Relaxed surfaces of Sc2SiOs3 (P63/mmc)

Miller indices refer to the conventional cell with roughly a = 5.3 Å, c = 7.8 Å. A slab's termination, or an adsorbate's site, needn't be the most stable one. Unless it was free, the lattice is the bulk crystal's, which may come from another functional.

A (0001) slab (24 Os, 16 Sc and 8 Si atoms, net moment 6.1 μB), relaxed in r2SCAN:
48
Lattice="5.2914 0 0 0 9.1649 0 0 0 30.7611" pbc="T T F"
Si 0 0.033 7.609
Sc 2.646 1.384 8.021
Sc 0 6.179 8.072
Os 0 1.704 9.382
Os 1.332 3.831 9.397
Os 3.959 3.831 9.397
Os 2.646 6.076 9.427
Os 1.402 8.318 9.417
Os 3.889 8.318 9.417
Sc 2.646 1.513 10.903
Sc 0 6.119 10.921
Si 0 0.046 11.298
Si 2.646 4.568 11.47
Sc 0 3.059 11.919
Sc 2.646 7.64 11.945
Os 1.352 0.772 13.382
Os 3.939 0.772 13.382
Os 2.646 2.99 13.389
Os 1.28 5.377 13.402
Os 4.011 5.377 13.402
Os 0 7.621 13.396
Sc 0 3.05 14.85
Sc 2.646 7.639 14.855
Si 0 0.026 15.401
Si 2.646 4.556 15.36
Sc 2.646 1.533 15.911
Sc 0 6.109 15.906
Os 0 1.593 17.372
Os 1.293 3.811 17.379
Os 3.998 3.811 17.379
Os 2.646 6.126 17.366
Os 1.366 8.371 17.359
Os 3.926 8.371 17.359
Sc 2.646 1.524 18.842
Sc 0 6.108 18.816
Si 0 0.015 19.291
Si 2.646 4.537 19.463
Sc 2.646 7.629 19.84
Sc 0 3.07 19.858
Os 1.243 5.429 21.344
Os 4.048 5.429 21.344
Os 0 7.671 21.334
Os 1.313 0.752 21.364
Os 3.978 0.752 21.364
Os 2.646 2.878 21.38
Sc 0 3.199 22.74
Sc 2.646 7.568 22.689
Si 2.646 4.549 23.152

A (0001) slab (12 Os, 8 Sc and 4 Si atoms, net moment 4.4 μB), relaxed in r2SCAN with the first 10 atoms held:
24
Lattice="5.2914 0 0 -2.6457 4.5825 0 0 0 30.2395" pbc="T T F"
Sc 0 3.055 11.937
Os 1.361 0.786 13.398
Os 3.93 0.786 13.398
Os 2.646 3.01 13.398
Sc 0 3.055 14.859
Si 0 0 15.381
Sc 2.646 1.527 15.902
Os 0 1.572 17.363
Os -1.284 3.796 17.363
Os 1.284 3.796 17.363
Si 0 0 7.587
Sc 2.646 1.527 7.991
Os 0 1.605 9.422
Os -1.256 3.78 9.422
Os 1.256 3.78 9.422
Sc 2.646 1.527 10.907
Si 0 0 11.364
Sc 2.646 1.527 18.847
Si 0 0 19.325
Sc 0 3.055 19.825
Os 1.348 0.778 21.348
Os 3.943 0.778 21.348
Os 2.646 3.026 21.348
Sc 0 3.055 22.632

A (10-12) slab (24 Os, 16 Sc and 8 Si atoms, net moment 6.7 μB), relaxed in r2SCAN:
48
Lattice="5.2914 0 0 0 12.1198 0 0 0 26.6835" pbc="T T F"
Sc 0 2.295 7.643
Os 1.384 11.964 8.07
Os 3.907 11.964 8.07
Sc 2.646 9.226 8.285
Os 0 5.288 8.596
Si 0 7.707 8.871
Si 2.646 1.697 8.995
Os 0 10.206 9.159
Sc 2.646 6.153 9.46
Os 1.338 3.616 9.784
Os 3.954 3.616 9.784
Sc 0 0.874 10.301
Sc 2.646 11.161 10.476
Os 1.371 8.453 10.838
Os 3.92 8.453 10.838
Sc 0 5.825 11.246
Os 2.646 1.817 11.488
Si 0 10.337 11.748
Si 2.646 4.295 11.861
Os 2.646 6.799 12.315
Sc 0 2.847 12.405
Os 1.343 0.119 12.823
Os 3.948 0.119 12.823
Sc 2.646 9.546 13.247
Sc 0 7.746 13.436
Os 1.303 5.054 13.861
Os 3.989 5.054 13.861
Sc 2.646 2.325 14.279
Os 0 10.493 14.368
Si 0 0.878 14.822
Si 2.646 6.955 14.935
Os 0 3.355 15.196
Sc 2.646 11.468 15.438
Os 1.274 8.839 15.845
Os 4.017 8.839 15.845
Sc 0 6.131 16.207
Sc 2.646 4.298 16.383
Os 1.308 1.556 16.899
Os 3.984 1.556 16.899
Sc 0 11.139 17.223
Os 2.646 7.086 17.524
Si 0 3.475 17.689
Si 2.646 9.585 17.812
Os 2.646 12.004 18.088
Sc 0 8.066 18.398
Os 1.261 5.328 18.614
Os 4.03 5.328 18.614
Sc 2.646 2.877 19.041

A (10-11) slab (36 Os, 24 Sc and 12 Si atoms, net moment 9.1 μB), relaxed in r2SCAN:
72
Lattice="5.2914 0 0 0 18.3186 0 0 0 26.8032" pbc="T T F"
Si 0 3.351 7.733
Os 0 0.986 8.056
Sc 2.646 7.067 8.056
Os 2.646 10.148 8.099
Sc 0 16.125 8.086
Sc 2.646 2.171 8.458
Sc 0 11.339 8.559
Os 1.367 4.803 9.08
Os 3.924 4.803 9.08
Os 1.382 13.929 9.192
Os 3.909 13.929 9.192
Si 2.646 15.985 9.524
Si 0 6.763 9.564
Os 1.28 8.94 9.669
Os 4.012 8.94 9.669
Os 1.349 18.087 9.671
Os 3.942 18.087 9.671
Sc 0 2.344 10.371
Sc 2.646 11.486 10.377
Os 2.646 3.68 10.982
Os 0 12.762 10.959
Sc 2.646 6.559 11.101
Sc 0 15.695 11.075
Si 2.646 1.159 11.414
Si 0 10.275 11.458
Sc 0 4.867 11.843
Os 0 7.786 11.824
Os 2.646 16.96 11.822
Sc 2.646 14.027 11.857
Sc 0 18.252 12.418
Sc 2.646 9.082 12.454
Os 1.285 2.465 13.062
Os 4.006 2.465 13.062
Os 1.355 11.626 13.078
Os 3.936 11.626 13.078
Si 2.646 4.574 13.402
Si 0 13.733 13.402
Os 1.285 6.683 13.741
Os 4.006 6.683 13.741
Os 1.355 15.84 13.725
Os 3.936 15.84 13.725
Sc 2.646 0.066 14.349
Sc 0 9.215 14.385
Sc 2.646 13.439 14.946
Os 0 1.362 14.979
Sc 0 4.281 14.96
Os 2.646 10.507 14.981
Si 0 17.191 15.345
Si 2.646 7.989 15.39
Sc 2.646 2.589 15.702
Sc 0 11.772 15.728
Os 2.646 5.468 15.821
Os 0 14.705 15.844
Sc 0 6.804 16.432
Sc 2.646 15.981 16.426
Os 1.28 0.208 17.134
Os 4.012 0.208 17.134
Os 1.349 9.38 17.132
Os 3.942 9.38 17.132
Si 0 2.385 17.239
Si 2.646 11.482 17.279
Os 1.382 13.538 17.611
Os 3.909 13.538 17.611
Os 1.367 4.345 17.724
Os 3.924 4.345 17.724
Sc 0 16.127 18.244
Sc 2.646 6.977 18.345
Sc 2.646 2.081 18.747
Os 0 8.162 18.747
Sc 0 11.342 18.717
Os 2.646 17.319 18.704
Si 0 5.797 19.071

A (10-13) slab (30 Os, 20 Sc and 10 Si atoms, net moment 7.7 μB), relaxed in r2SCAN with the first 20 atoms held:
60
Lattice="5.2914 0 0 2.6457 15.8709 0 0 0 26.136" pbc="T T F"
Sc 2.646 10.839 10.955
Os 3.93 13.573 11.064
Os 6.653 13.573 11.064
Sc 2.646 0.398 11.196
Os 5.291 4.334 11.817
Si 2.646 7.932 12.03
Os 5.291 11.531 12.243
Sc 2.646 15.467 12.863
Os 1.361 2.291 12.995
Os 3.93 2.291 12.995
Sc 2.646 5.025 13.104
Sc 5.291 6.87 13.245
Si 5.291 13.883 13.175
Os 4.007 9.604 13.354
Os 6.576 9.604 13.354
Sc 2.646 12.299 13.486
Os 2.646 0.364 14.106
Si 5.291 3.963 14.319
Os 2.646 7.561 14.533
Sc 5.291 11.497 15.153
Si 2.646 15.74 7.686
Os 2.646 3.604 7.891
Sc 5.291 7.454 8.357
Sc 5.291 15.07 8.549
Os 4.028 10.201 8.598
Os 6.555 10.201 8.598
Sc 2.646 12.77 8.573
Os 1.336 1.671 8.731
Os 3.955 1.671 8.731
Si 2.646 5.866 8.671
Sc 5.291 4.155 8.932
Os 2.646 8.285 9.399
Si 5.291 11.96 9.734
Os 2.646 15.437 10.066
Sc 2.646 3.563 10.582
Os 1.273 6.263 10.715
Os 4.018 6.263 10.715
Sc 5.291 9.01 10.823
Si 5.291 1.919 10.881
Sc 5.291 1.124 15.347
Os 3.93 14.178 15.323
Os 6.653 14.178 15.323
Si 2.646 9.947 15.403
Sc 2.646 2.916 15.526
Os 1.37 5.643 15.647
Os 3.922 5.643 15.647
Sc 5.291 8.355 15.757
Os 2.646 12.354 16.54
Si 5.291 15.846 16.572
Os 5.291 3.64 16.959
Sc 2.646 7.725 17.417
Os 3.923 10.281 17.509
Os 6.66 10.281 17.509
Os 1.385 1.719 17.738
Os 3.906 1.719 17.738
Si 5.291 6.096 17.694
Sc 5.291 12.81 17.672
Sc 2.646 15.134 17.746
Sc 2.646 4.454 18.001
Os 5.291 8.436 18.408
